Relaxed point defects in ZrMo2O8 (C2/m)

Each is one defect in a periodic cell, named by the atoms that it adds and removes. Nearby atoms may have rearranged, and its site needn't be the most stable one. Unless it was free, the lattice is the bulk crystal's, which may come from another functional.

One interstitial Hf atom (HfMo12O48Zr6, charge +4), loosely relaxed in r2SCAN+rVV10:
67
Lattice="9.7102 0 -0.1795 4.8551 9.0364 -0.0897 -0.62 0 10.7455" pbc="T T T"
O 3.823 4.519 0.745
O 8.682 4.515 0.657
O 8.653 7.496 0.704
O 3.801 1.532 0.789
O 13.693 7.728 0.886
O 8.844 1.304 0.972
O 11.271 6.088 1.146
O 6.42 2.942 1.23
O 6.341 9.031 1.317
Mo 8.158 3.018 1.443
Mo 3.298 6.013 1.535
Mo 8.202 9.034 1.461
O 10.774 3.117 1.803
O 10.628 9.034 1.799
O 5.914 5.915 1.895
Hf -0.147 -0.001 2.644
O 8.392 3.116 3.131
O 3.565 0 3.246
O 3.534 5.914 3.223
Mo 10.939 3.032 3.495
Mo 10.914 9.035 3.488
Mo 6.079 6.001 3.587
O 7.912 0.001 3.687
O 7.81 6.099 3.84
O 2.96 2.938 3.927
O 5.405 7.732 4.047
O 0.557 1.301 4.135
O 5.591 1.52 4.347
O 5.576 4.477 4.346
O 10.436 4.555 4.255
O 10.443 7.517 4.262
Zr 9.373 6.026 5.282
Zr 4.517 3 5.376
Zr 14.227 9.029 5.473
O 13.083 7.527 6.041
O 8.24 1.509 6.124
O 8.244 4.572 6.207
O 8.248 7.503 6.199
O 3.388 1.528 6.287
O 3.391 4.455 6.303
O 10.839 6.013 6.771
O 5.987 3.018 6.864
O 6.022 9.034 6.942
Mo 7.761 3.041 6.969
O 10.357 3.012 7.039
Mo 7.846 9.033 7.007
O 5.413 0.003 7.123
Mo 2.903 5.987 7.061
O 5.49 6.029 7.131
O 8.167 2.991 8.635
Mo 10.732 3.053 8.71
O 3.298 6.034 8.728
O 8.227 9.031 8.683
Mo 5.794 0 8.797
Mo 5.875 5.982 8.801
O 12.47 9.034 8.756
O 7.651 6.006 8.916
O 2.798 3.027 9.007
O 10.249 4.586 9.474
O 10.257 7.501 9.518
O 5.398 1.531 9.609
O 5.396 4.449 9.566
O 5.404 7.522 9.637
O 0.56 1.504 9.718
Zr -0.572 0.003 10.297
Zr 9.111 6.033 10.407
Zr 4.254 3.005 10.499

One interstitial Hf atom (HfMo12O48Zr6, charge +2), loosely relaxed in r2SCAN+rVV10:
67
Lattice="9.7102 0 -0.1795 4.8551 9.0364 -0.0897 -0.62 0 10.7455" pbc="T T T"
Hf 11.655 9.023 -0.087
O 13.286 7.639 0.604
O 3.977 1.319 0.668
O 8.492 1.235 0.818
O 3.835 4.397 0.82
O 8.701 4.473 0.859
O 8.605 7.397 0.875
O 6.407 2.892 1.184
O 11.272 5.85 1.286
O 1.52 0.024 1.521
Mo 8.154 8.983 1.525
Mo 8.17 2.937 1.569
Mo 3.306 5.951 1.589
O 5.673 6.108 1.823
O 10.874 8.967 1.796
O 10.468 2.782 1.922
O 3.729 0.029 3.277
O 8.172 3.002 3.265
O 3.538 5.981 3.283
Mo 6.042 6.027 3.523
Mo 10.928 2.951 3.594
O 7.806 6.078 3.645
Mo 10.949 9.023 3.603
O 2.983 2.908 3.897
O 7.826 0.052 3.972
O 10.406 4.525 4.23
O 5.563 4.483 4.295
O 10.457 7.479 4.283
O 5.573 1.538 4.376
O 5.559 7.543 4.363
O 10.274 1.573 4.536
Zr 9.231 5.966 5.222
Zr 4.536 3.05 5.396
Zr 4.555 8.921 5.478
O 8.055 4.541 6.015
O 13.039 7.469 6.093
O 8.313 7.517 6.177
O 3.351 4.482 6.271
O 3.446 1.561 6.355
O 5.725 0.074 6.824
O 8.307 1.108 6.777
O 10.693 5.926 6.768
O 5.995 2.868 6.929
Mo 12.47 5.977 6.879
O 6.009 8.992 6.917
Mo 7.8 9.031 6.992
Mo 8.012 3.009 7.051
O 10.131 3.042 7.117
O 5.592 6.021 7.156
Mo 6.566 1.092 7.867
O 8.139 8.997 8.644
O 8.045 3.239 8.736
O 3.241 5.972 8.705
Mo 10.732 3.014 8.787
Mo 5.87 5.98 8.829
O 2.782 2.951 8.981
O 7.643 6.005 9.021
O 7.598 0.084 9.203
O 5.5 1.492 9.518
O 5.361 4.416 9.538
O 10.293 4.499 9.608
O 5.353 7.51 9.656
O 0.472 1.56 9.83
O 10.189 7.49 9.883
Zr 4.283 2.99 10.513
Zr 9.094 6.006 10.507
Zr 4.396 8.974 10.615

One interstitial Hf atom (HfMo12O48Zr6, charge +3, atomic moments summing to 0.9 μB), loosely relaxed in r2SCAN+rVV10:
67
Lattice="9.7102 0 -0.1795 4.8551 9.0364 -0.0897 -0.62 0 10.7455" pbc="T T T"
Hf 6.832 0.005 0.002
O 13.296 7.644 0.611
O 3.969 1.334 0.658
O 8.515 1.233 0.804
O 3.858 4.404 0.814
O 8.7 4.484 0.846
O 8.618 7.403 0.881
O 6.421 2.862 1.129
O 11.289 5.843 1.287
O 1.54 0.033 1.534
Mo 8.178 2.946 1.544
Mo 8.176 8.994 1.528
Mo 3.321 5.947 1.594
O 10.85 8.992 1.76
O 10.47 2.799 1.925
O 5.69 6.104 1.867
O 8.151 3.022 3.241
O 3.766 0.044 3.279
O 3.547 5.966 3.291
Mo 6.144 0.037 3.644
Mo 10.908 2.971 3.597
Mo 6.044 6.036 3.564
O 7.814 6.088 3.683
O 7.875 0.068 3.875
O 2.98 2.914 3.936
O 10.361 4.54 4.23
O 10.531 7.545 4.318
O 5.629 1.547 4.377
O 5.588 4.493 4.362
O 5.541 7.553 4.393
O 10.241 1.604 4.524
Zr 9.309 6.115 5.158
Zr 4.502 3.037 5.369
Zr 4.526 8.936 5.479
O 8.102 4.667 6.12
O 13.015 7.518 6.136
O 8.217 7.514 6.151
O 3.422 4.473 6.33
O 3.539 1.536 6.42
O 8.108 1.215 6.619
O 10.712 5.886 6.724
O 6.164 2.681 6.856
Mo 12.486 5.981 6.892
O 1.117 0.07 6.995
Mo 8.078 3.131 6.971
O 10.404 8.789 7.033
Mo 7.767 9.024 7.016
O 10.088 3.007 7.079
O 5.581 6.074 7.179
Mo 6.48 0.923 7.855
O 7.976 3.185 8.677
O 3.172 5.986 8.729
O 8.044 8.929 8.674
Mo 10.707 2.994 8.779
Mo 5.91 5.975 8.842
O 2.75 2.939 8.97
O 7.683 5.977 9.009
O 7.639 0.08 9.159
O 5.48 1.464 9.476
O 5.349 4.401 9.481
O 10.267 4.467 9.603
O 5.373 7.467 9.711
O 0.463 1.55 9.823
O 10.221 7.501 9.894
Zr 4.278 2.992 10.492
Zr 9.115 6.028 10.513
Zr 4.42 8.954 10.643

One interstitial Hf atom (HfMo12O48Zr6, charge +4), loosely relaxed in HSE06:
67
Lattice="9.7102 0 -0.1795 4.8551 9.0364 -0.0897 -0.62 0 10.7455" pbc="T T T"
O 8.707 4.5 0.662
O 8.669 7.512 0.711
O 3.817 1.515 0.793
O 3.849 4.533 0.753
O 13.707 7.724 0.905
O 8.856 1.308 0.992
O 11.298 6.088 1.109
O 6.446 2.941 1.195
O 6.327 9.032 1.305
Mo 8.163 3.017 1.423
Mo 8.178 9.034 1.444
Mo 3.305 6.015 1.516
O 10.795 3.131 1.847
O 10.651 9.032 1.838
O 5.938 5.898 1.94
Hf -0.147 -0.001 2.643
O 8.364 3.128 3.089
O 3.538 0 3.204
O 3.507 5.904 3.182
Mo 10.936 3.028 3.516
Mo 10.938 9.035 3.502
Mo 6.077 6.003 3.609
O 7.926 0.001 3.695
O 7.787 6.098 3.877
O 2.936 2.94 3.964
O 5.394 7.727 4.024
O 0.544 1.305 4.113
O 5.576 1.505 4.338
O 10.408 4.532 4.257
O 10.429 7.533 4.254
O 5.551 4.5 4.351
Zr 9.379 6.032 5.277
Zr 4.522 2.995 5.369
Zr 14.222 9.03 5.451
O 13.126 7.514 6.048
O 8.279 1.52 6.134
O 8.278 4.565 6.211
O 8.288 7.511 6.204
O 3.428 1.519 6.29
O 3.425 4.461 6.307
O 10.868 6.012 6.723
O 6.014 3.016 6.815
Mo 7.769 3.046 6.945
O 6.051 9.033 6.867
Mo 2.912 5.982 7.037
Mo 7.854 9.032 6.977
O 10.388 3.018 7.077
O 5.44 0.001 7.162
O 5.523 6.021 7.169
O 8.133 3.001 8.596
O 8.196 9.032 8.64
Mo 10.724 3.06 8.732
O 3.267 6.027 8.688
Mo 5.785 0 8.823
Mo 5.869 5.976 8.824
O 12.44 9.035 8.825
O 7.623 6.008 8.972
O 2.768 3.028 9.064
O 10.215 4.579 9.47
O 10.215 7.512 9.514
O 5.357 1.523 9.602
O 5.361 4.457 9.564
O 5.364 7.511 9.622
O 0.517 1.518 9.706
Zr -0.567 0.002 10.314
Zr 9.109 6.037 10.417
Zr 4.251 3.001 10.509

One interstitial Hf atom (HfMo12O48Zr6, charge +3, atomic moments summing to 0.9 μB), loosely relaxed in HSE06:
67
Lattice="9.7102 0 -0.1795 4.8551 9.0364 -0.0897 -0.62 0 10.7455" pbc="T T T"
Hf 6.831 0.011 -0.002
O 13.305 7.638 0.597
O 3.994 1.33 0.652
O 8.523 1.233 0.818
O 3.89 4.418 0.795
O 8.719 4.462 0.853
O 8.64 7.409 0.895
O 6.435 2.869 1.098
O 11.32 5.826 1.24
O 1.565 0.035 1.485
Mo 8.174 2.941 1.527
Mo 8.183 8.998 1.495
Mo 3.332 5.945 1.558
O 10.881 9.004 1.782
O 5.713 6.096 1.908
O 10.477 2.794 1.966
O 3.742 0.055 3.23
O 8.123 3.017 3.201
O 3.524 5.959 3.236
Mo 6.133 0.037 3.648
Mo 10.893 2.966 3.619
Mo 6.036 6.034 3.588
O 7.787 6.078 3.731
O 7.838 0.068 3.925
O 2.947 2.918 3.978
O 10.329 4.521 4.228
O 10.495 7.556 4.297
O 5.597 1.532 4.359
O 5.561 4.5 4.359
O 5.506 7.539 4.394
O 10.21 1.607 4.518
Zr 9.321 6.113 5.153
Zr 4.499 3.031 5.36
Zr 4.521 8.939 5.482
O 8.153 4.648 6.146
O 13.051 7.503 6.144
O 8.256 7.517 6.153
O 3.462 4.473 6.342
O 3.572 1.517 6.414
O 8.152 1.227 6.67
O 10.749 5.885 6.668
O 6.182 2.684 6.822
O 1.144 0.063 6.945
Mo 12.503 5.973 6.867
Mo 8.054 3.131 6.977
O 10.459 8.794 7.031
Mo 7.774 9.021 6.981
O 10.076 2.996 7.119
O 5.611 6.074 7.231
Mo 6.499 0.916 7.865
O 8.034 8.93 8.62
O 7.943 3.242 8.651
O 3.131 5.985 8.691
Mo 10.696 2.997 8.799
Mo 5.912 5.985 8.879
O 2.722 2.942 9.011
O 7.665 5.988 9.07
O 7.636 0.084 9.19
O 5.488 1.462 9.474
O 5.322 4.428 9.492
O 10.232 4.452 9.601
O 5.342 7.467 9.708
O 0.429 1.574 9.83
O 10.203 7.511 9.924
Zr 4.287 2.988 10.486
Zr 9.118 6.028 10.535
Zr 4.406 8.961 10.645

One interstitial Hf atom (HfMo12O48Zr6, charge +2), loosely relaxed in HSE06:
67
Lattice="9.7102 0 -0.1795 4.8551 9.0364 -0.0897 -0.62 0 10.7455" pbc="T T T"
Hf 11.655 9.031 -0.093
O 13.291 7.632 0.587
O 4.007 1.314 0.668
O 8.505 1.236 0.828
O 3.864 4.41 0.808
O 8.719 4.453 0.863
O 8.628 7.402 0.891
O 6.425 2.896 1.152
O 11.3 5.838 1.241
O 1.545 0.025 1.469
Mo 8.169 2.932 1.549
Mo 8.161 8.986 1.494
Mo 3.315 5.95 1.554
O 10.906 8.97 1.817
O 5.691 6.105 1.865
O 10.477 2.778 1.966
O 3.706 0.039 3.228
O 8.146 2.999 3.225
O 3.512 5.981 3.229
Mo 6.032 6.029 3.548
Mo 10.914 2.948 3.62
Mo 10.947 9.024 3.609
O 7.777 6.079 3.687
O 2.952 2.909 3.94
O 7.798 0.05 4.017
O 10.379 4.512 4.228
O 5.533 4.496 4.295
O 10.426 7.503 4.276
O 5.546 1.522 4.358
O 5.522 7.53 4.366
O 10.237 1.579 4.535
Zr 9.233 5.965 5.224
Zr 4.537 3.041 5.389
Zr 4.55 8.919 5.485
O 8.092 4.534 6.021
O 13.074 7.453 6.105
O 8.346 7.525 6.184
O 3.392 4.478 6.286
O 3.475 1.547 6.355
O 10.724 5.924 6.716
O 5.773 0.107 6.843
O 8.329 1.117 6.804
O 6.03 2.861 6.886
Mo 12.483 5.968 6.857
O 6.033 8.992 6.87
Mo 8.018 3.003 7.033
Mo 7.808 9.03 6.966
O 10.137 3.038 7.156
O 5.622 6.022 7.206
Mo 6.591 1.112 7.878
O 8.123 8.995 8.6
O 8.012 3.232 8.7
O 3.2 5.97 8.672
Mo 10.714 3.013 8.814
Mo 5.874 5.984 8.861
O 2.746 2.952 9.035
O 7.626 6.003 9.08
O 7.598 0.095 9.219
O 5.506 1.495 9.517
O 5.329 4.433 9.535
O 10.25 4.481 9.614
O 5.324 7.502 9.651
O 0.438 1.571 9.833
O 10.172 7.502 9.91
Zr 4.29 2.989 10.509
Zr 9.098 6.008 10.526
Zr 4.384 8.974 10.615
